Relaxed point defects in ZrTiN4Zn2 (P1)

Each is one defect in a periodic cell, named by the atoms that it adds and removes. Nearby atoms may have rearranged, and its site needn't be the most stable one. Unless it was free, the lattice is the bulk crystal's, which may come from another functional.

One N vacancy (N31Ti8Zn16Zr8, charge +3), loosely relaxed in r2SCAN:
63
Lattice="-5.4762 -6.3148 5.2113 5.4861 6.3533 5.2684 -5.5583 6.3775 -5.2217" pbc="T T T"
Zn -3.664 3.196 -2.363
Zn -4.021 6.408 -2.423
Zn -6.561 4.815 -2.348
N -7.405 3.221 -1.302
N -1.91 3.22 -1.277
N -4.532 4.821 -1.316
N -1.934 9.488 -1.271
Zr -5.541 3.197 -0.113
Zr 0.002 3.228 0.045
Ti -2.696 1.566 0.058
Ti -8.277 1.736 0.067
Ti -2.838 4.618 0.133
Zr -5.467 6.423 0.063
Ti -2.842 8.196 0.144
Zr -0.035 9.574 0.067
N -3.592 0.031 0.948
N -9.099 0.072 0.939
N -1.054 4.818 0.941
N -3.534 6.392 0.876
N -6.536 1.642 0.96
N -1.021 1.59 0.98
N -3.639 3.169 0.998
N -6.531 4.814 1.003
N -1.071 7.945 0.952
N -1.078 11.17 1.009
Zn -6.295 -1.869 2.772
Zn -6.295 1.963 2.795
Zn -3.634 -3.135 2.917
Zn -3.652 0.041 2.901
Zn -1.025 1.558 2.902
Zn -3.666 3.231 2.946
Zn 1.867 3.219 2.889
Zn -6.527 4.845 2.93
Zn -1.02 4.799 2.868
Zn -3.659 6.403 2.851
Zn 1.806 6.394 2.927
Zn -1.06 7.929 2.882
N -4.663 -1.503 3.865
N -1.846 -0.032 3.946
N -4.649 1.616 3.887
N 0.983 1.606 3.916
N -1.873 3.142 3.929
N -4.63 4.83 3.899
N 0.897 4.801 3.898
N -1.911 6.333 3.947
N 0.843 7.982 3.897
N 3.589 6.37 3.982
Zr -0.018 3.251 5.139
Zr -5.502 6.433 5.178
Zr -0.035 6.409 5.205
Ti -2.605 -1.489 5.272
Zr -5.332 0.068 5.298
Ti -2.666 1.74 5.312
Ti -2.749 4.914 5.295
Ti 2.769 4.893 5.327
N -3.554 -3.132 6.16
N -3.544 0.053 6.203
N -0.988 1.648 6.233
N -3.586 3.231 6.176
N 1.889 3.248 6.238
N -1.041 4.816 6.209
Zn -0.966 1.623 8.154
N 0.927 1.64 9.143

One N vacancy (N31Ti8Zn16Zr8, charge -3), loosely relaxed in r2SCAN:
63
Lattice="-5.4762 -6.3148 5.2113 5.4861 6.3533 5.2684 -5.5583 6.3775 -5.2217" pbc="T T T"
Zn -6.51 5.006 -2.359
Zn -3.713 6.421 -2.358
Zn -3.607 3.241 -2.344
N -1.832 3.252 -1.354
N -4.263 1.649 -1.253
N -7.536 3.678 -1.331
N -4.635 4.798 -1.346
N -1.914 9.455 -1.254
N -1.955 6.408 -1.244
N -6.757 1.409 -0.454
Zr -5.621 3.154 -0.166
Ti -8.528 1.654 0.017
Zr -0.098 3.227 -0.041
Ti -2.688 7.958 -0.02
Ti -2.821 1.671 0.085
Ti -2.818 4.831 0.067
Zr -5.545 6.391 0.056
Zr -0.018 6.359 0.119
N -9.111 0.029 0.895
N -3.506 0.021 0.995
N -0.957 1.602 0.975
N -3.668 3.204 0.958
N -1.107 4.742 0.984
N -6.538 4.76 0.986
N -3.662 6.362 0.99
N -1.027 11.133 1.022
N -1.105 7.985 1.064
Zn -6.371 1.622 2.662
Zn -3.631 -3.108 2.881
Zn -6.469 -1.409 2.859
Zn -3.669 0.055 2.937
Zn -0.985 1.71 2.882
Zn -3.682 3.203 2.898
Zn 1.876 3.167 2.919
Zn -6.52 4.749 2.9
Zn -1.237 4.983 2.917
Zn -1.09 7.359 2.893
Zn -3.579 6.292 2.974
Zn 1.885 6.364 2.959
N -4.653 -1.477 3.902
N 0.891 1.61 3.893
N -1.855 3.302 3.905
N -4.665 4.765 3.899
N 3.718 6.323 3.885
N -1.859 0.188 3.95
N -4.542 1.623 3.999
N 1.117 4.752 4.042
Zr -5.504 3.236 5.23
Zr 0.006 3.194 5.192
Zr 5.397 6.336 5.198
Ti -2.705 -1.624 5.26
Ti -2.758 1.526 5.285
Ti -2.793 4.712 5.295
Zr 0.113 6.31 5.256
Ti 2.725 4.707 5.371
N -3.628 -3.115 6.2
N -3.596 0.088 6.234
N -0.977 1.624 6.233
N -3.602 3.204 6.205
N 1.886 3.19 6.23
N -1.041 4.819 6.186
Zn -0.985 1.651 8.147
N 0.965 1.633 9.137

One N vacancy (N31Ti8Zn16Zr8, charge +1), loosely relaxed in r2SCAN:
63
Lattice="-5.4762 -6.3148 5.2113 5.4861 6.3533 5.2684 -5.5583 6.3775 -5.2217" pbc="T T T"
Zn -3.671 3.195 -2.364
Zn -6.497 4.81 -2.353
Zn -3.511 6.384 -2.277
N -7.401 3.211 -1.311
N -1.905 3.199 -1.296
N -4.547 4.816 -1.319
N -1.926 9.49 -1.294
Zr -5.545 3.201 -0.058
Ti -2.701 1.608 0.046
Zr -5.465 6.418 -0.02
Ti -8.279 1.736 0.069
Ti -2.824 4.677 0.111
Ti -2.824 8.16 0.104
N -3.586 0.033 0.937
N -1.044 4.805 0.949
N -3.556 6.388 0.894
N -9.098 0.072 0.954
N -6.538 1.649 0.979
N -1.02 1.606 0.969
N -3.62 3.181 0.979
N -6.537 4.832 0.983
N -1.068 7.955 0.961
N -1.074 11.16 0.995
Zn -3.648 -3.105 2.896
Zn -6.575 -1.391 2.917
Zn -3.646 0.042 2.892
Zn -6.573 1.509 2.923
Zn -0.953 1.562 2.896
Zn -3.681 3.201 2.928
Zn 1.851 3.201 2.886
Zn -6.525 4.801 2.909
Zn -1.018 4.769 2.881
Zn -3.675 6.406 2.864
Zn 1.815 6.387 2.923
Zn -1.063 7.948 2.893
N -4.643 -1.507 3.859
N -1.843 -0.037 3.915
N -4.641 1.621 3.878
N 0.978 1.603 3.914
N -1.864 3.13 3.922
N -4.62 4.833 3.895
N 0.896 4.798 3.906
N -1.906 6.328 3.945
N 0.845 7.978 3.907
N 3.606 6.358 3.965
Zr -5.481 -3.075 5.166
Zr -5.518 3.246 5.199
Zr -0.019 3.26 5.21
Zr -5.511 6.441 5.224
Zr -0.038 6.409 5.22
Ti -2.633 -1.473 5.268
Zr -5.376 0.074 5.277
Ti -2.685 1.739 5.302
Ti -2.752 4.927 5.302
Ti 2.766 4.887 5.308
N -3.568 -3.124 6.151
N -3.546 0.054 6.192
N -0.991 1.63 6.213
N -3.601 3.223 6.171
N 1.903 3.24 6.217
N -1.046 4.817 6.24
Zn -0.968 1.657 8.136
N 0.933 1.637 9.131

One N vacancy (N31Ti8Zn16Zr8, charge -1), loosely relaxed in r2SCAN:
63
Lattice="-5.4762 -6.3148 5.2113 5.4861 6.3533 5.2684 -5.5583 6.3775 -5.2217" pbc="T T T"
Zn -3.666 3.206 -2.33
Zn -6.53 4.787 -2.326
Zn -3.68 6.404 -2.315
N -1.863 3.129 -1.309
N -7.405 3.206 -1.308
N -4.631 4.782 -1.321
N -1.916 6.324 -1.276
N -1.916 9.474 -1.289
Zr -5.499 0.053 -0.011
Ti -8.327 1.699 0.008
Ti -2.748 1.717 0.031
Zr -5.547 3.243 -0.005
Ti -2.737 8.08 0.037
Ti -2.769 4.911 0.078
N -9.093 0.069 0.948
N -3.585 0.042 0.951
N -1.012 1.61 0.979
N -3.619 3.193 0.952
N -6.557 4.805 0.999
N -1.041 4.797 1.001
N -3.635 6.391 0.965
N -1.055 7.981 1.015
N -1.074 11.157 1.02
Zn -6.487 1.642 2.567
Zn -3.616 -3.116 2.871
Zn -6.484 -1.546 2.897
Zn -3.636 0.061 2.899
Zn -0.99 1.597 2.902
Zn -3.667 3.219 2.897
Zn 1.858 3.182 2.909
Zn -6.529 4.782 2.916
Zn -0.999 4.778 2.92
Zn -3.689 6.4 2.904
Zn 1.84 6.379 2.915
Zn -1.023 7.974 2.96
N -4.585 -1.534 3.881
N -1.846 -0.007 3.918
N -4.577 1.648 3.926
N 0.912 1.615 3.905
N -1.876 3.166 3.943
N -4.627 4.825 3.899
N 0.887 4.821 3.924
N 0.905 7.971 3.949
N -1.91 6.333 3.969
N 3.633 6.304 3.952
Zr -5.464 -6.299 5.198
Zr -5.481 -3.102 5.211
Zr 0.001 0.033 5.207
Zr -5.502 0.086 5.173
Zr 0.006 3.236 5.233
Zr -5.505 3.251 5.188
Ti -2.734 -1.485 5.286
Ti -2.743 1.729 5.309
Ti -2.735 4.914 5.281
Ti 2.763 4.882 5.327
N -3.551 -3.123 6.177
N -3.592 0.051 6.179
N -1.001 1.629 6.229
N -3.608 3.227 6.201
N 1.919 3.204 6.19
N -1.032 4.829 6.246
Zn -0.961 1.606 8.148
N 0.963 1.63 9.139

One N vacancy (N31Ti8Zn16Zr8, charge +2, atomic moments summing to 0.5 μB), loosely relaxed in r2SCAN:
63
Lattice="-5.4762 -6.3148 5.2113 5.4861 6.3533 5.2684 -5.5583 6.3775 -5.2217" pbc="T T T"
Zn -3.668 3.194 -2.361
Zn -3.801 6.404 -2.354
Zn -6.524 4.812 -2.348
N -7.401 3.216 -1.306
N -1.904 3.205 -1.29
N -4.549 4.819 -1.321
N -1.931 9.503 -1.281
Zr -5.537 3.204 -0.079
Zr -5.476 6.419 0.028
Ti -2.702 1.585 0.052
Ti -8.273 1.735 0.062
Ti -2.823 4.659 0.112
Ti -2.828 8.163 0.12
N -3.589 0.03 0.943
N -9.095 0.072 0.944
N -1.048 4.808 0.947
N -3.553 6.392 0.889
N -6.536 1.644 0.966
N -1.021 1.596 0.977
N -3.626 3.181 0.984
N -6.539 4.823 0.994
N -1.067 7.952 0.957
N -1.076 11.165 1.005
Zn -6.415 -1.665 2.848
Zn -3.641 -3.123 2.905
Zn -3.646 0.042 2.895
Zn -1 1.562 2.902
Zn -6.413 1.771 2.86
Zn -3.672 3.222 2.935
Zn 1.857 3.214 2.889
Zn -6.519 4.826 2.921
Zn -1.018 4.785 2.876
Zn -3.667 6.405 2.859
Zn 1.812 6.389 2.921
Zn -1.058 7.94 2.888
N -4.644 -1.512 3.862
N -1.847 -0.033 3.933
N -4.641 1.624 3.88
N 0.97 1.606 3.912
N -1.87 3.142 3.929
N -4.624 4.834 3.899
N 0.894 4.799 3.902
N -1.908 6.334 3.945
N 0.847 7.98 3.905
N 3.599 6.365 3.973
Zr -5.474 -3.088 5.223
Zr -5.51 3.258 5.247
Zr -0.016 3.253 5.176
Zr -5.506 6.438 5.203
Zr -0.032 6.407 5.21
Ti -2.627 -1.481 5.269
Zr -5.369 0.069 5.271
Ti -2.681 1.734 5.308
Ti -2.748 4.916 5.295
Ti 2.77 4.879 5.316
N -3.559 -3.13 6.157
N -3.557 0.054 6.191
N -0.994 1.637 6.224
N -3.593 3.228 6.177
N 1.898 3.237 6.224
N -1.042 4.816 6.223
Zn -0.965 1.639 8.147
N 0.93 1.638 9.139

One Zn vacancy (N32Ti8Zn15Zr8, charge -2), loosely relaxed in r2SCAN:
63
Lattice="-5.4762 -6.3148 5.2113 5.4861 6.3533 5.2684 -5.5583 6.3775 -5.2217" pbc="T T T"
Zn -3.687 3.22 -2.323
Zn -6.512 4.756 -2.327
Zn -3.634 6.404 -2.33
N -7.402 3.14 -1.338
N -1.888 3.109 -1.315
N -4.632 4.804 -1.335
N -1.952 6.246 -1.214
N -1.984 9.595 -1.19
Zr -5.483 0.081 0.006
Ti -2.73 1.722 0.047
Zr -5.536 3.231 0.007
Ti -2.725 8.125 -0.032
Ti -8.189 1.74 0.065
Ti -2.759 4.934 0.109
N -3.585 0.041 0.941
N -9.113 0.05 0.933
N -6.541 1.645 0.923
N -1.009 1.615 0.977
N -3.615 3.182 0.958
N -6.567 4.835 0.982
N -1.019 4.805 0.993
N -3.654 6.389 0.981
N -1.062 7.983 0.963
N -1.052 11.159 1.018
Zn -3.632 -3.152 2.875
Zn -6.535 -1.543 2.884
Zn -3.651 0.076 2.882
Zn -0.999 1.574 2.906
Zn -3.66 3.208 2.895
Zn 1.87 3.185 2.885
Zn -6.558 4.764 2.898
Zn -0.987 4.777 2.912
Zn -3.703 6.424 2.912
Zn 1.826 6.357 2.923
Zn -1.021 7.936 2.897
N -4.594 -1.535 3.854
N -1.857 -0.063 3.906
N 0.918 1.611 3.877
N -1.87 3.157 3.933
N -4.627 4.824 3.88
N 0.873 4.794 3.898
N -1.919 6.329 3.946
N 3.622 6.295 3.949
N 0.876 7.966 3.914
N -4.46 1.657 3.998
Zr -5.54 0.111 5.078
Zr -5.51 3.244 5.12
Zr -5.466 -3.088 5.189
Zr 0.028 0.05 5.202
Zr 0.004 3.237 5.214
Ti -2.728 -1.407 5.282
Ti -2.781 1.765 5.315
Ti 2.807 4.834 5.337
Ti -2.739 4.939 5.293
N -3.57 -3.111 6.155
N -3.602 0.048 6.182
N -0.993 1.63 6.206
N 1.905 3.197 6.198
N -3.619 3.25 6.205
N -1.042 4.81 6.231
Zn -0.992 1.595 8.128
N 0.894 1.631 9.121
Zr 0.026 0.075 10.431

One Zr vacancy (N32Ti8Zn16Zr7, charge -4), loosely relaxed in r2SCAN:
63
Lattice="-5.4762 -6.3148 5.2113 5.4861 6.3533 5.2684 -5.5583 6.3775 -5.2217" pbc="T T T"
Zn -3.648 3.165 -2.324
Zn -6.449 4.816 -2.345
Zn -3.681 6.384 -2.317
N -1.858 3.087 -1.335
N -7.374 3.238 -1.323
N -4.594 4.815 -1.328
N -1.887 6.321 -1.303
N -1.921 9.535 -1.285
Zr -5.493 0.074 -0.03
Ti -2.614 1.635 0.047
Ti -8.376 1.654 0.035
Zr -5.546 3.208 -0.038
Ti -2.762 4.864 0.118
Ti -2.752 8.117 0.085
N -3.607 0.03 0.944
N -3.619 3.232 0.907
N -8.992 0.091 0.978
N -6.514 1.636 0.968
N -1.109 1.712 1.043
N -6.549 4.829 1.017
N -1.029 4.792 0.979
N -3.63 6.389 0.998
N -1.052 7.991 0.985
N -1.125 11.105 1.043
Zn -3.586 -3.076 2.861
Zn -6.492 -1.586 2.88
Zn -3.637 0.039 2.889
Zn -0.923 1.52 2.906
Zn -6.487 1.647 2.894
Zn -3.65 3.178 2.855
Zn 1.848 3.227 2.909
Zn -1.073 4.732 2.904
Zn 1.754 6.371 2.885
Zn -1.086 7.974 2.913
Zn -6.415 4.964 2.983
Zn -3.83 6.424 2.992
N -4.463 -4.633 3.836
N -4.53 4.729 3.836
N -4.59 -1.529 3.881
N -1.844 -0.054 3.932
N -4.588 1.63 3.88
N 0.934 1.597 3.9
N -1.864 3.067 3.932
N 0.797 4.778 3.855
N -1.945 6.333 3.937
N 3.473 6.322 3.9
N 0.785 7.976 3.859
Zr -5.471 -3.247 5.171
Zr -5.499 0.082 5.18
Zr 0.04 0.063 5.245
Zr 0.001 3.258 5.233
Zr -5.498 3.408 5.215
Ti -2.7 -1.458 5.277
Ti -2.725 1.785 5.284
Ti 2.905 4.948 5.291
Ti -2.835 5.033 5.272
N -3.578 -3.149 6.17
N -3.589 0.04 6.152
N -3.612 3.246 6.201
N 1.898 3.186 6.184
N -1.023 4.818 6.216
N -1.013 1.629 6.256
Zn -0.872 1.459 8.235

One Ti vacancy (N32Ti7Zn16Zr8, charge -4), loosely relaxed in r2SCAN:
63
Lattice="-5.4762 -6.3148 5.2113 5.4861 6.3533 5.2684 -5.5583 6.3775 -5.2217" pbc="T T T"
Zn -6.484 4.866 -2.381
Zn -3.729 3.231 -2.345
Zn -3.647 6.426 -2.319
N -7.348 3.368 -1.374
N -1.929 3.112 -1.333
N -4.572 4.84 -1.309
N -1.876 6.296 -1.292
N -1.892 9.456 -1.272
Zr -5.577 0.115 -0.01
Ti -2.734 1.787 0.032
Zr -5.636 3.194 -0.019
Ti -2.786 4.915 0.059
Ti -2.775 8.121 0.111
N -3.565 0.048 0.933
N -0.991 1.617 0.939
N -3.583 3.234 0.943
N -1.04 4.779 0.948
N -9.205 -0.197 1.012
N -6.552 4.833 0.992
N -3.631 6.404 0.977
N -1.052 7.977 1.047
N -1.077 11.174 0.967
N -6.225 1.638 1.095
Zn -3.571 -3.218 2.924
Zn -6.49 -1.595 2.894
Zn -3.617 0.044 2.886
Zn -6.504 1.583 2.935
Zn -0.961 1.623 2.865
Zn -3.653 3.212 2.896
Zn 1.893 3.175 2.926
Zn -0.961 4.745 2.871
Zn -6.511 4.773 2.91
Zn 1.768 6.379 2.898
Zn -3.641 6.48 2.955
Zn -1.184 7.981 3.019
N -4.575 -1.538 3.854
N -1.814 0.063 3.874
N -4.573 1.636 3.924
N 0.958 1.617 3.9
N -1.846 3.151 3.899
N -4.615 4.808 3.877
N 0.948 4.773 3.928
N -1.843 6.228 3.882
N 3.586 6.265 3.908
N 0.849 7.983 3.901
Zr -5.385 -3.132 5.169
Zr -0.002 0.033 5.171
Zr -5.48 0.058 5.235
Zr 0.001 3.255 5.208
Zr -5.438 6.455 5.215
Ti -2.74 -1.617 5.28
Ti -2.735 1.675 5.286
Zr -5.497 3.269 5.251
Ti -2.759 4.937 5.289
Ti 2.76 4.986 5.255
N -3.583 0.092 6.161
N -0.998 1.625 6.191
N -3.603 3.177 6.185
N 1.904 3.191 6.217
N -1.027 4.793 6.24
N -3.68 -2.874 6.258
Zn -1.026 1.581 8.115
N 0.79 1.623 9.033

One interstitial N atom (N33Ti8Zn16Zr8, charge +1), loosely relaxed in r2SCAN:
65
Lattice="-5.4762 -6.3148 5.2113 5.4861 6.3533 5.2684 -5.5583 6.3775 -5.2217" pbc="T T T"
Zn -3.669 3.204 -2.35
Zn -6.528 4.72 -2.36
Zn -3.576 6.389 -2.33
N -1.758 6.292 -1.458
N -1.892 9.567 -1.37
N -7.404 3.146 -1.336
N -1.879 3.158 -1.327
N -4.601 4.81 -1.342
Ti -2.768 8.351 -0.136
Ti -2.74 1.694 0.003
Ti -8.202 1.758 0.033
Zr -5.517 3.26 -0.03
Ti -2.724 4.705 -0.02
Zr 0.005 0.038 0.065
N -3.351 6.536 0.599
N -3.606 0.04 0.919
N -9.09 0.074 0.927
N -6.538 1.658 0.945
N -3.651 3.058 0.948
N -1.043 4.775 0.948
N -6.534 4.867 0.94
N -1.129 7.985 0.94
N -1.023 1.634 0.958
N -1.1 11.17 1.006
N -3.7 5.736 1.461
Zn -3.614 -3.142 2.827
Zn -6.379 -1.574 2.82
Zn 1.813 3.277 2.848
Zn -3.644 0.064 2.865
Zn -6.417 1.624 2.853
Zn -0.995 1.694 2.851
Zn -3.664 3.235 2.886
Zn -6.494 4.849 2.869
Zn -1.003 4.795 2.874
Zn 1.819 6.402 2.864
Zn -1.009 7.964 2.863
Zn -3.739 6.465 3.213
N -1.834 0.008 3.842
N -4.498 -1.547 3.873
N 0.98 1.643 3.872
N -4.559 1.665 3.906
N -1.878 3.185 3.911
N 0.891 4.826 3.868
N 3.617 6.314 3.941
N -1.896 6.362 3.943
N 0.878 7.98 3.87
N -4.634 4.807 4.004
Zr -0.144 0.061 5.003
Zr -5.465 -3.119 5.15
Zr -5.583 0.094 5.143
Zr -0.034 3.244 5.204
Zr -5.486 3.279 5.241
Zr -0.012 6.427 5.179
Ti -2.792 -1.473 5.276
Ti -2.779 1.732 5.287
Ti -2.751 4.919 5.313
Ti 2.765 4.972 5.255
N -3.553 -3.105 6.139
N -3.591 0.057 6.132
N 1.909 3.266 6.142
N -1.008 1.615 6.175
N -3.591 3.228 6.197
N -1.022 4.819 6.184
Zn -0.991 1.588 8.103
N 0.873 1.654 9.113

One interstitial N atom (N33Ti8Zn16Zr8, charge +3), loosely relaxed in r2SCAN:
65
Lattice="-5.4762 -6.3148 5.2113 5.4861 6.3533 5.2684 -5.5583 6.3775 -5.2217" pbc="T T T"
Zn -6.444 4.822 -2.378
Zn -3.662 3.262 -2.31
Zn -3.688 6.407 -1.951
N -4.558 1.662 -1.335
N -7.426 3.246 -1.336
N -1.861 3.203 -1.255
N -4.666 4.829 -1.315
N -1.958 9.502 -1.275
N -1.851 6.331 -1.24
Ti -8.081 1.643 -0.376
Zr -5.492 0.078 -0.04
Zr -5.537 3.286 0.02
Ti -2.782 1.691 0.095
Ti -2.712 4.836 0.147
Ti -2.764 8.091 0.123
N -9.123 0.16 0.685
N -3.609 0.04 0.942
N -6.576 1.646 0.892
N -1.054 1.577 0.983
N -3.618 3.22 0.97
N -6.654 4.832 0.956
N -1.002 4.756 1.016
N -3.591 6.391 0.975
N -1.056 7.998 0.994
N -1.084 11.19 0.982
N -9.226 1.066 1.613
Zn -6.52 1.626 2.841
Zn -3.678 -3.081 2.864
Zn -6.518 -1.515 2.886
Zn -3.719 0.127 2.859
Zn -0.996 1.661 2.917
Zn -3.702 3.244 2.897
Zn -6.615 4.767 2.86
Zn -0.973 4.828 2.926
Zn -3.708 6.414 2.893
Zn 1.833 6.401 2.899
Zn -0.829 8.024 2.866
Zn 1.791 3.236 3.021
N -1.882 0.059 3.924
N -4.616 1.66 3.883
N -4.628 4.833 3.886
N 0.884 4.817 3.908
N 3.595 6.329 3.915
N -1.871 6.47 3.868
N -4.505 -1.542 3.978
N -1.928 3.27 3.993
N 0.815 1.654 4.089
Ti -2.66 -1.26 5.032
Zr -5.542 -3.173 5.156
Zr -5.502 0.072 5.224
Zr -5.549 3.253 5.173
Ti -2.726 4.683 5.235
Ti -2.782 1.704 5.347
Zr -0.002 3.232 5.308
Zr 0.042 0.091 5.381
Ti 2.741 4.844 5.356
N -3.572 0.074 6.162
N -1.082 1.663 6.248
N 1.922 3.246 6.215
N -3.629 3.265 6.209
N -1.102 4.854 6.237
N -3.765 -4.033 6.494
Zn -1.021 1.687 8.137
N 0.888 1.672 9.04
Zr -0.109 0.031 10.246

One interstitial N atom (N33Ti8Zn16Zr8, charge -1), loosely relaxed in r2SCAN:
65
Lattice="-5.4762 -6.3148 5.2113 5.4861 6.3533 5.2684 -5.5583 6.3775 -5.2217" pbc="T T T"
Zn -3.657 3.241 -2.369
Zn -6.514 4.857 -2.321
Zn -3.668 6.454 -2.026
N -1.878 3.14 -1.316
N -7.39 3.232 -1.29
N -4.619 4.821 -1.32
N -1.844 6.293 -1.298
N -1.915 9.487 -1.269
Zr -10.966 0.109 0.01
Zr -5.493 0.073 -0.035
Ti -2.72 1.76 0.02
Zr -5.531 3.255 -0.047
Ti -8.263 1.641 0.074
Ti -2.74 4.894 0.105
Ti -2.775 8.158 0.116
N -8.956 -0.2 0.775
N -3.583 0.047 0.944
N -3.608 3.245 0.938
N -6.546 1.643 0.977
N -1.095 1.668 0.983
N -6.536 4.82 1
N -1.013 4.798 0.987
N -3.602 6.401 0.969
N -1.03 7.993 1
N -1.034 11.178 1.021
N -9.509 0.856 1.443
Zn -3.602 -3.118 2.916
Zn -6.481 -1.577 2.856
Zn -3.61 0.044 2.896
Zn -6.495 1.618 2.899
Zn -0.957 1.64 2.907
Zn -3.65 3.184 2.873
Zn 1.865 3.225 2.93
Zn -6.501 4.783 2.92
Zn -0.898 4.797 2.895
Zn -3.662 6.395 2.91
Zn 1.854 6.415 2.918
Zn -0.988 8.003 2.92
N -4.612 4.787 3.847
N -4.568 -1.538 3.889
N -1.818 0.062 3.921
N -4.587 1.636 3.875
N -1.843 3.203 3.923
N 0.944 4.821 3.934
N -1.833 6.369 3.876
N 0.891 8.007 3.904
N 3.65 6.304 3.97
N 0.939 1.678 4.059
Ti -2.696 4.794 5.107
Zr -5.443 -3.118 5.229
Zr -5.49 0.09 5.188
Zr -5.484 3.257 5.214
Ti -2.711 -1.525 5.297
Zr 0.003 0.076 5.276
Ti -2.729 1.664 5.315
Zr 0.033 3.241 5.279
Ti 2.794 4.956 5.312
N -3.582 -2.963 6.201
N -3.578 0.072 6.181
N -3.591 3.189 6.162
N 1.948 3.249 6.245
N -0.982 4.821 6.204
N -1.018 1.64 6.265
Zn -0.957 1.604 8.182
N 0.955 1.62 9.15

One interstitial N atom (N33Ti8Zn16Zr8, charge -3), loosely relaxed in r2SCAN:
65
Lattice="-5.4762 -6.3148 5.2113 5.4861 6.3533 5.2684 -5.5583 6.3775 -5.2217" pbc="T T T"
Zn -3.681 3.212 -2.29
Zn -6.406 4.676 -2.328
Zn -3.683 6.429 -2.261
N -1.817 3.126 -1.371
N -4.554 1.645 -1.289
N -7.368 3.168 -1.271
N -1.853 6.364 -1.312
N -4.569 4.771 -1.245
N -2.232 9.56 -1.09
Ti -8.241 1.77 -0.086
Zr -10.988 0.074 -0.005
Ti -2.749 1.656 0.003
Zr -0.039 3.204 0.01
Ti -2.787 4.909 0.024
Zr -0.013 6.424 0.048
Ti -2.78 8.144 0.169
Zr -5.514 3.227 0.41
N -3.595 0.054 0.922
N -6.636 1.507 0.887
N -3.435 3.219 0.873
N -6.642 4.948 0.895
N -9.131 0.083 1.037
N -1.013 1.606 0.975
N -1.032 4.792 0.991
N -3.649 6.37 0.96
N -1.032 8.04 0.98
N -1.036 11.097 0.99
N -5.559 3.231 2.645
Zn -6.667 1.587 2.808
Zn -3.551 3.26 2.835
Zn -6.713 4.84 2.808
Zn -3.651 -3.111 2.945
Zn -6.438 -1.563 2.884
Zn -3.611 0.016 2.864
Zn -1.039 1.559 2.893
Zn 1.717 3.197 2.869
Zn -1.064 4.801 2.919
Zn -3.627 6.454 2.898
Zn -0.893 8.043 2.923
Zn 1.848 6.34 2.977
N -1.817 -0.109 3.835
N -4.575 -1.528 3.897
N 0.876 1.61 3.874
N -1.867 3.135 3.918
N 0.827 4.787 3.876
N 3.668 6.276 3.933
N -1.86 6.419 3.891
N -4.33 1.478 4.114
N -4.343 5 4.133
Zr -5.513 3.244 4.793
Zr -0.017 0.075 5.147
Ti -2.742 -1.444 5.225
Zr -0.082 3.222 5.207
Zr -0.034 6.38 5.179
Ti -2.844 1.738 5.366
Ti 2.805 4.758 5.394
Ti -2.868 4.926 5.428
N -3.576 -3.128 6.142
N -0.988 1.613 6.22
N -3.66 3.252 6.222
N -0.983 4.811 6.24
N -3.582 0.011 6.257
N 1.849 3.215 6.303
Zn -0.927 1.603 8.13
N 0.946 1.629 9.147

One interstitial N atom (N33Ti8Zn16Zr8, charge +2, atomic moments summing to 0.8 μB), loosely relaxed in r2SCAN:
65
Lattice="-5.4762 -6.3148 5.2113 5.4861 6.3533 5.2684 -5.5583 6.3775 -5.2217" pbc="T T T"
Zn -3.716 3.186 -2.376
Zn -6.563 4.714 -2.368
Zn -3.623 6.401 -2.35
N -1.841 6.316 -1.381
N -1.898 9.575 -1.373
N -7.405 3.164 -1.325
N -1.894 3.199 -1.338
N -4.587 4.817 -1.334
Ti -2.65 4.597 -0.191
Ti -2.744 8.322 -0.182
Ti -2.738 1.614 0.041
Ti -8.175 1.735 0.047
Zr -5.495 3.26 -0.022
Zr -0.089 6.408 -0.014
Zr 0.007 0.028 0.062
N -3.468 6.725 0.831
N -3.595 0.038 0.925
N -9.08 0.073 0.914
N -3.595 3.111 0.911
N -1.077 4.757 0.928
N -6.536 4.867 0.94
N -1.126 7.995 0.937
N -1.015 1.623 0.952
N -6.519 1.655 0.951
N -1.087 11.16 0.999
N -3.709 5.732 1.429
Zn -3.612 -3.146 2.817
Zn -6.355 -1.506 2.824
Zn -1.003 1.713 2.847
Zn 1.796 3.29 2.845
Zn -3.657 0.058 2.873
Zn -6.411 1.611 2.857
Zn -3.66 3.22 2.868
Zn -1.013 4.787 2.862
Zn -6.494 4.863 2.87
Zn 1.828 6.397 2.866
Zn -1.015 7.981 2.864
Zn -3.718 6.442 3.254
N -1.843 0.014 3.837
N -4.526 -1.543 3.872
N 0.97 1.644 3.87
N -4.578 1.653 3.895
N -1.888 3.198 3.92
N 0.881 4.823 3.863
N -1.879 6.378 3.945
N 0.881 7.984 3.872
N -4.642 4.803 3.972
N 3.605 6.34 3.954
Zr -0.156 0.055 4.978
Zr -5.424 -3.129 5.155
Zr -0.008 3.232 5.215
Zr -5.471 3.271 5.225
Zr -0.003 6.422 5.154
Ti -2.773 -1.493 5.284
Ti -2.764 1.724 5.282
Ti -2.725 4.889 5.332
Ti 2.773 4.927 5.277
N -3.547 -3.109 6.141
N -3.594 0.053 6.132
N 1.925 3.271 6.128
N -1.015 1.611 6.175
N -3.584 3.231 6.186
N -1.011 4.82 6.196
Zn -0.991 1.592 8.104
N 0.866 1.653 9.098
